Relaxed structures from a DFT study of Si2Cl6 adsorbed on Si(100)-(2×1), with one OH and one H on each dimer, and every OH on the same side of the row

They can include metastable forms and reference structures, such as a clean host or a free molecule. Learned potentials proposed many of the starting structures, and made any amorphous part.

A slab (Cl6H24O4Si58), relaxed in r2SCAN+rVV10 with the first 32 atoms held:
92
Lattice="10.8715 0 0 0 10.8715 0 0 0 32" pbc="T T F"
H 0.806 0.806 5.006
H 6.239 0.804 5
H 1.912 1.912 5.006
H 7.35 1.914 5
H 3.524 3.524 5.006
H 8.957 3.522 5
H 4.63 4.63 5.006
H 10.068 4.632 5
H 0.804 6.239 5
H 6.242 6.242 5.006
H 7.348 7.348 5.006
H 1.914 7.35 5
H 3.522 8.957 5
H 8.959 8.959 5.006
H 4.632 10.068 5
H 10.066 10.066 5.006
Si 0 0 5.928
Si 5.436 0 5.928
Si 2.718 2.718 5.928
Si 8.154 2.718 5.928
Si 0 5.436 5.928
Si 5.436 5.436 5.928
Si 2.718 8.154 5.928
Si 8.154 8.154 5.928
Si 4.077 1.359 7.287
Si 9.513 1.359 7.287
Si 1.359 4.077 7.287
Si 6.795 4.077 7.287
Si 4.077 6.795 7.287
Si 9.513 6.795 7.287
Si 1.359 9.513 7.287
Si 6.795 9.513 7.287
Si 8.129 0.021 8.644
Si 5.449 2.691 8.643
Si 10.852 2.743 8.646
Si 8.186 5.418 8.641
Si 2.692 5.457 8.645
Si 0.016 8.125 8.643
Si 5.414 8.18 8.642
Si 2.742 10.861 8.645
Si 1.368 1.376 9.932
Si 4.059 4.062 9.923
Si 6.81 6.806 9.912
Si 9.502 9.501 9.921
Si 6.788 1.356 10.077
Si 9.526 4.087 10.083
Si 1.349 6.786 10.082
Si 4.08 9.523 10.076
Si 5.471 5.403 11.189
Si 0.025 10.842 11.209
Si 2.703 2.735 11.296
Si 8.148 8.156 11.271
Si 5.434 0.001 11.492
Si 8.16 2.718 11.451
Si 0.009 5.432 11.515
Si 2.715 8.155 11.45
Si 9.589 1.265 12.645
Si 4.164 6.699 12.617
Si 4.009 1.43 12.75
Si 6.738 4.138 12.709
Si 1.296 9.57 12.723
Si 1.417 4.017 12.834
Si 9.445 6.869 12.751
Si 6.851 9.45 12.771
Si 2.213 0.489 13.946
Si 4.96 3.221 13.944
Si 3.285 4.969 13.946
Si 7.64 5.933 13.937
Si 5.895 7.608 13.912
Si 10.363 8.679 13.942
Si 8.665 10.403 13.943
Si 0.45 2.153 13.953
H 2.563 0.099 15.347
H 5.372 2.87 15.334
H 7.962 5.558 15.348
O 5.202 7.853 15.418
H 10.726 8.351 15.35
O 8.247 0.027 15.47
O 10.626 2.353 15.455
O 3.035 5.614 15.476
H 3.622 6.37 15.645
H 8.812 0.722 15.829
H 0.289 2.788 16.129
H 5.735 8.274 16.099
Cl 0.011 5.498 16.469
Cl 2.686 2.818 17.03
Cl 2.179 7.933 17.363
Si 1.386 6.119 17.846
Cl 4.942 5.149 17.921
Si 3.038 4.477 18.189
Cl 0.378 6.365 19.604
Cl 2.901 3.846 20.126

A slab (Cl6H24O4Si58), relaxed in r2SCAN+rVV10 with the first 32 atoms held:
92
Lattice="10.8715 0 0 0 10.8715 0 0 0 32" pbc="T T F"
H 0.806 0.806 5.006
H 6.239 0.804 5
H 1.912 1.912 5.006
H 7.35 1.914 5
H 3.524 3.524 5.006
H 8.957 3.522 5
H 4.63 4.63 5.006
H 10.068 4.632 5
H 0.804 6.239 5
H 6.242 6.242 5.006
H 7.348 7.348 5.006
H 1.914 7.35 5
H 3.522 8.957 5
H 8.959 8.959 5.006
H 4.632 10.068 5
H 10.066 10.066 5.006
Si 0 0 5.928
Si 5.436 0 5.928
Si 2.718 2.718 5.928
Si 8.154 2.718 5.928
Si 0 5.436 5.928
Si 5.436 5.436 5.928
Si 2.718 8.154 5.928
Si 8.154 8.154 5.928
Si 4.077 1.359 7.287
Si 9.513 1.359 7.287
Si 1.359 4.077 7.287
Si 6.795 4.077 7.287
Si 4.077 6.795 7.287
Si 9.513 6.795 7.287
Si 1.359 9.513 7.287
Si 6.795 9.513 7.287
Si 8.13 0.022 8.643
Si 5.453 2.695 8.644
Si 10.852 2.74 8.645
Si 8.178 5.417 8.643
Si 2.695 5.457 8.644
Si 0.021 8.129 8.644
Si 5.412 8.18 8.643
Si 2.741 10.853 8.645
Si 1.365 1.363 9.928
Si 4.069 4.071 9.925
Si 6.796 6.801 9.918
Si 9.507 9.507 9.92
Si 6.79 1.356 10.078
Si 9.52 4.082 10.078
Si 1.36 6.793 10.081
Si 4.077 9.517 10.082
Si 5.45 5.422 11.223
Si 0.017 10.849 11.229
Si 2.719 2.716 11.267
Si 8.154 8.15 11.252
Si 8.158 2.716 11.459
Si 0.01 5.433 11.487
Si 2.723 8.151 11.474
Si 5.438 10.869 11.488
Si 9.584 1.274 12.682
Si 4.017 1.428 12.746
Si 6.738 4.143 12.711
Si 4.156 6.71 12.696
Si 9.45 6.864 12.728
Si 6.861 9.438 12.747
Si 1.293 9.569 12.735
Si 1.425 4.006 12.764
Si 2.206 0.505 13.933
Si 0.466 2.193 13.947
Si 4.953 3.231 13.937
Si 7.661 5.929 13.931
Si 5.932 7.62 13.941
Si 10.364 8.657 13.948
Si 8.659 10.382 13.944
Si 3.236 4.939 13.953
H 2.564 0.125 15.334
H 5.358 2.896 15.333
H 8.015 5.558 15.335
H 10.717 8.275 15.347
O 10.713 2.505 15.459
O 2.776 5.375 15.492
O 5.366 7.925 15.477
O 8.179 10.841 15.472
H 8.69 0.691 15.856
H 3.401 5.94 15.961
H 5.849 8.559 16.015
H 0.461 2.827 16.122
Cl 5.237 0.283 16.947
Cl 2.527 8.459 17.003
Cl 2.869 2.599 17.268
Cl 0.188 10.759 17.534
Si 3.626 0.867 18.049
Si 1.99 10.043 18.151
Cl 4.259 1.274 19.94
Cl 1.819 9.429 20.083

A slab (Cl6H24O4Si58), relaxed in r2SCAN+rVV10 with the first 32 atoms held:
92
Lattice="10.8715 0 0 0 10.8715 0 0 0 32" pbc="T T F"
H 0.806 0.806 5.006
H 6.239 0.804 5
H 1.912 1.912 5.006
H 7.35 1.914 5
H 3.524 3.524 5.006
H 8.957 3.522 5
H 4.63 4.63 5.006
H 10.068 4.632 5
H 0.804 6.239 5
H 6.242 6.242 5.006
H 7.348 7.348 5.006
H 1.914 7.35 5
H 3.522 8.957 5
H 8.959 8.959 5.006
H 4.632 10.068 5
H 10.066 10.066 5.006
Si 0 0 5.928
Si 5.436 0 5.928
Si 2.718 2.718 5.928
Si 8.154 2.718 5.928
Si 0 5.436 5.928
Si 5.436 5.436 5.928
Si 2.718 8.154 5.928
Si 8.154 8.154 5.928
Si 4.077 1.359 7.287
Si 9.513 1.359 7.287
Si 1.359 4.077 7.287
Si 6.795 4.077 7.287
Si 4.077 6.795 7.287
Si 9.513 6.795 7.287
Si 1.359 9.513 7.287
Si 6.795 9.513 7.287
Si 8.13 0.021 8.642
Si 5.453 2.694 8.645
Si 10.853 2.74 8.643
Si 8.176 5.42 8.644
Si 2.695 5.457 8.644
Si 0.021 8.128 8.644
Si 5.412 8.179 8.643
Si 2.745 10.851 8.644
Si 1.368 1.362 9.922
Si 4.07 4.074 9.926
Si 6.795 6.805 9.923
Si 9.505 9.504 9.919
Si 6.788 1.351 10.077
Si 9.52 4.084 10.074
Si 1.361 6.793 10.081
Si 4.078 9.514 10.084
Si 5.447 5.428 11.228
Si 0.022 10.845 11.218
Si 2.718 2.716 11.263
Si 8.149 8.157 11.26
Si 8.159 2.715 11.449
Si 0.008 5.435 11.486
Si 2.726 8.146 11.477
Si 5.441 10.861 11.493
Si 9.589 1.272 12.661
Si 4.018 1.425 12.74
Si 6.74 4.138 12.703
Si 4.161 6.717 12.713
Si 9.448 6.865 12.727
Si 1.29 9.564 12.73
Si 1.425 4.007 12.761
Si 6.863 9.441 12.774
Si 2.201 0.505 13.919
Si 0.461 2.192 13.934
Si 4.958 3.225 13.929
Si 7.67 5.911 13.934
Si 10.358 8.659 13.948
Si 3.24 4.93 13.952
Si 5.957 7.605 13.97
Si 8.671 10.4 13.95
H 2.559 0.124 15.321
H 5.368 2.891 15.324
H 8.031 5.533 15.332
H 10.714 8.27 15.343
O 10.694 2.49 15.446
O 8.247 0.05 15.471
O 2.772 5.329 15.5
O 5.57 7.841 15.569
H 8.767 0.798 15.79
H 5.218 8.697 15.831
H 3.436 5.794 16.021
H 0.428 2.824 16.115
Cl 5.28 0.185 16.79
Cl 2.548 8.379 16.819
Cl 2.93 2.513 17.241
Cl 0.235 10.675 17.486
Si 3.694 0.752 17.944
Si 2.047 9.937 18.032
Cl 4.383 1.092 19.828
Cl 1.929 9.248 19.941

A slab (Cl6H24O4Si58), relaxed in r2SCAN+rVV10 with the first 32 atoms held:
92
Lattice="10.8715 0 0 0 10.8715 0 0 0 32" pbc="T T F"
H 0.806 0.806 5.006
H 6.239 0.804 5
H 1.912 1.912 5.006
H 7.35 1.914 5
H 3.524 3.524 5.006
H 8.957 3.522 5
H 4.63 4.63 5.006
H 10.068 4.632 5
H 0.804 6.239 5
H 6.242 6.242 5.006
H 7.348 7.348 5.006
H 1.914 7.35 5
H 3.522 8.957 5
H 8.959 8.959 5.006
H 4.632 10.068 5
H 10.066 10.066 5.006
Si 0 0 5.928
Si 5.436 0 5.928
Si 2.718 2.718 5.928
Si 8.154 2.718 5.928
Si 0 5.436 5.928
Si 5.436 5.436 5.928
Si 2.718 8.154 5.928
Si 8.154 8.154 5.928
Si 4.077 1.359 7.287
Si 9.513 1.359 7.287
Si 1.359 4.077 7.287
Si 6.795 4.077 7.287
Si 4.077 6.795 7.287
Si 9.513 6.795 7.287
Si 1.359 9.513 7.287
Si 6.795 9.513 7.287
Si 8.132 0.022 8.643
Si 5.457 2.697 8.644
Si 10.848 2.741 8.643
Si 8.177 5.413 8.643
Si 2.696 5.459 8.644
Si 0.023 8.132 8.644
Si 5.414 8.175 8.644
Si 2.738 10.851 8.644
Si 1.354 1.36 9.924
Si 4.075 4.077 9.924
Si 6.795 6.792 9.921
Si 9.512 9.513 9.922
Si 6.797 1.36 10.079
Si 9.514 4.077 10.081
Si 1.361 6.795 10.08
Si 4.077 9.514 10.077
Si 2.722 2.709 11.242
Si 5.447 5.424 11.242
Si 8.166 8.14 11.24
Si 0.005 10.862 11.246
Si 8.16 2.713 11.479
Si 0.006 5.433 11.478
Si 2.723 8.152 11.476
Si 5.441 10.867 11.473
Si 9.581 1.28 12.73
Si 4.012 1.421 12.723
Si 1.429 4 12.727
Si 6.734 4.138 12.732
Si 4.154 6.72 12.718
Si 9.454 6.859 12.733
Si 6.868 9.431 12.713
Si 1.296 9.578 12.73
Si 2.221 0.501 13.94
Si 0.499 2.205 13.95
Si 4.929 3.218 13.93
Si 3.221 4.931 13.938
Si 7.657 5.936 13.936
Si 5.939 7.644 13.946
Si 10.373 8.659 13.942
Si 8.645 10.355 13.948
H 2.588 0.136 15.342
H 5.259 2.845 15.338
H 8.022 5.569 15.335
H 10.739 8.308 15.347
O 10.845 2.575 15.484
O 2.719 5.325 15.477
O 5.427 8.034 15.483
O 8.095 10.706 15.48
H 5.966 8.683 15.948
H 8.595 0.485 15.984
H 0.519 3.188 15.989
H 3.28 5.942 15.958
Cl 7.642 2.862 16.967
Cl 10.857 5.669 17.026
Cl 7.952 6.789 18.221
Si 9.498 5.503 18.531
Si 8.699 3.317 18.644
Cl 10.269 2.036 18.833
Cl 7.485 3.144 20.267
Cl 10.404 5.943 20.299

A slab (H24O4Si56), relaxed in r2SCAN+rVV10 with the first 32 atoms held:
84
Lattice="10.8715 0 0 0 10.8715 0 0 0 28" pbc="T T F"
H 0.806 0.806 5.006
H 6.239 0.804 5
H 1.912 1.912 5.006
H 7.35 1.914 5
H 3.524 3.524 5.006
H 8.957 3.522 5
H 4.63 4.63 5.006
H 10.068 4.632 5
H 0.804 6.239 5
H 6.242 6.242 5.006
H 7.348 7.348 5.006
H 1.914 7.35 5
H 3.522 8.957 5
H 8.959 8.959 5.006
H 4.632 10.068 5
H 10.066 10.066 5.006
Si 0 0 5.928
Si 5.436 0 5.928
Si 2.718 2.718 5.928
Si 8.154 2.718 5.928
Si 0 5.436 5.928
Si 5.436 5.436 5.928
Si 2.718 8.154 5.928
Si 8.154 8.154 5.928
Si 4.077 1.359 7.287
Si 9.513 1.359 7.287
Si 1.359 4.077 7.287
Si 6.795 4.077 7.287
Si 4.077 6.795 7.287
Si 9.513 6.795 7.287
Si 1.359 9.513 7.287
Si 6.795 9.513 7.287
Si 8.132 0.023 8.644
Si 5.458 2.697 8.644
Si 10.849 2.74 8.644
Si 8.175 5.414 8.643
Si 2.696 5.459 8.644
Si 0.023 8.133 8.644
Si 5.413 8.176 8.644
Si 2.739 10.849 8.643
Si 1.356 1.357 9.922
Si 4.077 4.077 9.922
Si 6.792 6.793 9.922
Si 9.513 9.513 9.922
Si 6.796 1.361 10.08
Si 9.513 4.077 10.079
Si 1.361 6.796 10.08
Si 4.077 9.512 10.079
Si 2.729 2.704 11.238
Si 5.442 5.426 11.245
Si 8.165 8.139 11.238
Si 0.007 10.862 11.245
Si 8.159 2.715 11.479
Si 0.005 5.433 11.475
Si 2.723 8.15 11.48
Si 5.44 10.868 11.474
Si 9.583 1.28 12.729
Si 4.015 1.422 12.729
Si 1.432 3.995 12.713
Si 6.732 4.142 12.731
Si 4.146 6.716 12.729
Si 9.451 6.858 12.73
Si 6.867 9.43 12.712
Si 1.296 9.578 12.732
Si 2.219 0.502 13.942
Si 0.5 2.211 13.947
Si 4.938 3.218 13.939
Si 3.212 4.918 13.944
Si 7.655 5.939 13.942
Si 5.935 7.647 13.946
Si 10.373 8.654 13.941
Si 8.647 10.354 13.943
H 2.585 0.138 15.344
H 5.3 2.853 15.343
H 8.019 5.574 15.345
H 10.734 8.289 15.344
O 10.856 2.61 15.479
O 2.67 5.282 15.477
O 5.421 8.047 15.478
O 8.104 10.721 15.476
H 5.969 8.682 15.95
H 8.646 0.462 15.982
H 0.532 3.245 15.952
H 3.213 5.894 15.984
